Relaxed crystal structures

BiNbO5 (Immm), relaxed in r2SCAN+rVV10:
{"group": "Immm", "cell": {"a": 3.74, "b": 6.62, "c": 7.864}, "sites": [["Bi", "2a", 0, 0, 0], ["Nb", "2c", 0.5, 0.5, 0], ["O", "2d", 0.5, 0, 0.5], ["O", "4h", 0, 0.3061, 0.5], ["O", "4i", 0, 0, 0.2511]]}

BiNbO5 (P21/c), relaxed in r2SCAN+rVV10:
{"group": "P2_1/n", "cell": {"a": 13.208, "b": 4.92, "c": 5.593, "beta": 104.49}, "sites": [["Bi", "4e", 0.1412, 0.2315, 0.2771], ["Nb", "4e", 0.1333, 0.7302, 0.7658], ["O", "4e", -0.0077, 0.0841, 0.2455], ["O", "4e", 0.1036, 0.4276, 0.9443], ["O", "4e", 0.105, 0.5734, 0.4577], ["O", "4e", 0.2964, 0.4062, 0.3845], ["O", "4e", 0.2952, 0.5623, 0.8691]]}

BiNbO5 (P2), relaxed in r2SCAN+rVV10:
{"group": "P2", "cell": {"a": 5.021, "b": 5.669, "c": 35.842, "beta": 89.28}, "sites": [["Nb", "1a", 0, 0.355, 0], ["Nb", "1c", 0.5, 0.8552, 0], ["O", "2e", 0.2517, 0.1476, 0.0187], ["O", "2e", 0.2449, 0.6477, 0.0187], ["O", "2e", 0.8296, 0.4272, 0.049], ["O", "2e", 0.6612, 0.927, 0.0491], ["Bi", "2e", 0.5205, 0.2613, 0.0812], ["Bi", "2e", 0.9653, 0.7607, 0.0811], ["O", "2e", 0.6559, 0.5947, 0.1132], ["O", "2e", 0.8266, 0.0964, 0.113], ["O", "2e", 0.2362, 0.8756, 0.1436], ["O", "2e", 0.2407, 0.3755, 0.1439], ["Nb", "2e", 0.4863, 0.6672, 0.1624], ["Nb", "2e", -0.0151, 0.1667, 0.1622], ["O", "2e", 0.7406, 0.8739, 0.1805], ["O", "2e", 0.7301, 0.3728, 0.181], ["O", "2e", 0.3202, 0.5991, 0.2118], ["O", "2e", 0.1481, 0.0951, 0.2115], ["Bi", "2e", 0.444, 0.2626, 0.2437], ["Bi", "2e", 0.0087, 0.7661, 0.244], ["O", "2e", 0.1312, 0.4295, 0.2747], ["O", "2e", 0.3062, 0.9263, 0.278], ["O", "2e", 0.6989, 0.1723, 0.3066], ["O", "2e", 0.7629, 0.6887, 0.308], ["Nb", "2e", -0.0605, 0.3877, 0.3238], ["Nb", "2e", 0.4711, 0.8693, 0.3284], ["O", "2e", 0.2039, 0.157, 0.3415], ["O", "2e", 0.2698, 0.6101, 0.3458], ["O", "2e", 0.7891, 0.4316, 0.373], ["O", "2e", 0.5835, 0.9712, 0.3755], ["Bi", "2e", 0.4112, 0.3127, 0.3879], ["O", "2e", 0.0825, 0.8159, 0.4193], ["O", "2e", 0.8929, 0.786, 0.4397], ["O", "2e", 0.7163, 0.2882, 0.4668], ["O", "2e", 0.9533, 0.2818, 0.461], ["O", "2e", 0.4082, 0.783, 0.4893]]}

BiNbO5 (P21/c), relaxed in r2SCAN+rVV10:
{"group": "P2_1/n", "cell": {"a": 5.748, "b": 11.474, "c": 5.54, "beta": 95.05}, "sites": [["Bi", "4e", 0.2223, -0.0339, 0.7218], ["Nb", "4e", 0.318, 0.2497, 0.2046], ["O", "4e", 0.1383, 0.3166, 0.4119], ["O", "4e", 0.1414, 0.278, -0.1127], ["O", "4e", 0.9639, 0.1036, 0.6001], ["O", "4e", 0.1336, 0.0903, 0.1354], ["O", "4e", 0.3257, 0.0782, 0.3209]]}

LaNbO3(O2) (P21/c), relaxed in r2SCAN+rVV10:
{"group": "P2_1/n", "cell": {"a": 5.79, "b": 12.556, "c": 5.039, "beta": 94.67}, "sites": [["La", "4e", 0.2701, 0.0268, 0.7361], ["Nb", "4e", 0.3341, 0.2746, 0.2006], ["O", "4e", 0.1298, 0.3334, 0.4111], ["O", "4e", 0.1295, 0.1972, -0.0579], ["O", "4e", 0.9396, 0.1163, 0.4938], ["O", "4e", 0.3282, 0.0282, 0.243], ["O", "4e", 0.4282, 0.1245, 0.3688]]}

BiNbO5 (P-1), relaxed in r2SCAN+rVV10:
{"group": "P-1", "cell": {"a": 5.456, "b": 5.127, "c": 34.764, "alpha": 90.64, "beta": 86.25, "gamma": 95.47}, "sites": [["O", "2i", 0.2294, 0.0326, 0.0103], ["O", "2i", 0.7621, 0.4681, 0.0103], ["Nb", "2i", -0.0134, 0.2511, 0.0324], ["Bi", "2i", 0.4822, 0.7515, 0.043], ["O", "2i", 0.1257, 0.4929, 0.0673], ["O", "2i", 0.8186, 0.0118, 0.0673], ["O", "2i", 0.307, 0.013, 0.0943], ["O", "2i", 0.6147, 0.4937, 0.0944], ["Bi", "2i", -0.0491, 0.7542, 0.1187], ["Nb", "2i", 0.4464, 0.2544, 0.1292], ["O", "2i", 0.206, 0.4751, 0.1514], ["O", "2i", 0.6689, 0.0356, 0.1513], ["O", "2i", 0.6645, 0.5383, 0.172], ["O", "2i", 0.193, 0.9736, 0.1719], ["Nb", "2i", 0.4196, 0.7567, 0.1935], ["Bi", "2i", -0.0856, 0.2572, 0.2055], ["O", "2i", 0.5543, 1.0017, 0.2285], ["O", "2i", 0.2553, 0.5162, 0.2287], ["O", "2i", 0.7461, 0.5139, 0.2572], ["O", "2i", 0.042, 1.0046, 0.2574], ["Bi", "2i", 0.3827, 0.2585, 0.2795], ["Nb", "2i", -0.1211, 0.7586, 0.2926], ["O", "2i", 0.6171, 0.9686, 0.3119], ["O", "2i", 0.117, 0.545, 0.3128], ["O", "2i", 0.0837, 0.0217, 0.3353], ["O", "2i", 0.6442, 0.5049, 0.336], ["Nb", "2i", -0.1403, 0.2676, 0.3588], ["Bi", "2i", 0.3585, 0.7685, 0.363], ["O", "2i", 0.0438, 0.4558, 0.3919], ["O", "2i", 0.6385, 0.0682, 0.39], ["O", "2i", 0.5396, 0.3751, 0.4588], ["O", "2i", 0.5515, 0.5735, 0.4402], ["O", "2i", 0.938, -0.0158, 0.4567], ["O", "2i", 0.1384, -0.0082, 0.4398], ["O", "2i", 0.0873, 0.5109, 0.4884]]}

BiNbO5 (P31), relaxed in r2SCAN+rVV10:
{"group": "P3_1", "cell": {"a": 7.201, "c": 13.892}, "sites": [["Bi", "3a", 0.5469, 0.0662, 0.008], ["Bi", "3a", 0.4512, -0.077, 0.5096], ["Nb", "3a", 0.4578, 0.0784, 0.2589], ["Nb", "3a", 0.5511, -0.077, 0.7583], ["O", "3a", 0.4286, 0.24, 0.1517], ["O", "3a", 0.3522, 0.8441, 0.166], ["O", "3a", 0.3049, 0.9029, 0.364], ["O", "3a", 0.7404, 0.1657, 0.2708], ["O", "3a", 0.6557, 0.1631, 0.6711], ["O", "3a", 0.5649, 0.762, 0.6449], ["O", "3a", 0.2688, 0.8376, 0.7688], ["O", "3a", 0.6981, 0.0845, 0.8685], ["O", "3a", 0.0186, -0.0199, 0.0804], ["O", "3a", 0.9417, 1.0125, 0.1511]]}

BiNbO5 (P21/m), relaxed in r2SCAN+rVV10:
{"group": "P2_1/m", "cell": {"a": 3.916, "b": 3.97, "c": 11.542, "beta": 99.65}, "sites": [["Bi", "2e", 0.1959, 0.25, 0.3915], ["Nb", "2e", 0.3936, 0.25, 0.8874], ["O", "2e", 0.5395, 0.25, 0.0666], ["O", "2e", 0.7542, 0.25, 0.5079], ["O", "2e", 0.9289, 0.25, 0.8772], ["O", "4f", 0.3574, 0.0684, 0.7179]]}
